Relaxed point defects in PbO2 (P42/mnm)

Each is one defect in a periodic cell, named by the atoms that it adds and removes. Nearby atoms may have rearranged, and its site needn't be the most stable one. Unless it was free, the lattice is the bulk crystal's, which may come from another functional.

One Pb vacancy (O32Pb15), relaxed in r2SCAN:
47
Lattice="4.9859 4.9859 -6.808 4.9859 -4.9859 -6.808 -4.9859 -4.9859 -6.808" pbc="T T T"
O 6.393 -3.542 -17.139
O 3.403 -6.542 -17.008
Pb 7.391 -2.577 -15.455
Pb 2.47 -2.509 -15.43
Pb 2.42 -7.529 -15.281
O 4.035 -4.017 -15.326
O 1.527 -3.499 -13.681
O 6.514 -3.397 -13.681
O 3.451 -1.591 -13.663
O 1.485 -8.4 -13.637
Pb 4.924 -4.937 -13.571
O 0.497 -0.776 -12.202
Pb 2.444 -7.515 -12.023
O 1.048 -5.831 -11.952
O -1.13 -4.187 -11.951
Pb 2.484 -2.567 -12.01
O 5.923 -1.022 -11.979
O 4.055 0.974 -11.97
O 4.023 -4.019 -11.857
O -1.366 -6.729 -10.366
O 3.249 -1.395 -10.35
O 6.679 1.352 -10.382
Pb -0.01 -5.005 -10.277
O 1.264 -3.211 -10.35
Pb 4.959 -0.013 -10.29
O 6.432 -3.45 -10.166
Pb 4.92 -5.037 -10.082
Pb 0.037 -0.174 -10.073
O 1.019 -5.936 -8.558
O 3.764 -4.161 -8.609
O -0.985 -4.108 -8.571
Pb 2.505 -2.554 -8.588
O 5.863 -0.952 -8.579
O 3.99 0.979 -8.555
O 1.057 -0.956 -8.39
Pb -0.024 -5.016 -6.852
O -1.487 -1.519 -6.863
O 1.516 -3.476 -6.823
O 3.506 -1.638 -6.833
Pb 4.949 -0.015 -6.845
O 3.801 3.275 -6.587
O 4.469 4.441 -6.289
Pb 2.353 -2.373 -5.189
O 0.944 -0.84 -5.079
Pb 2.392 2.383 -5.05
O -1.584 -1.66 -3.491
O 0.983 -1.102 -1.828
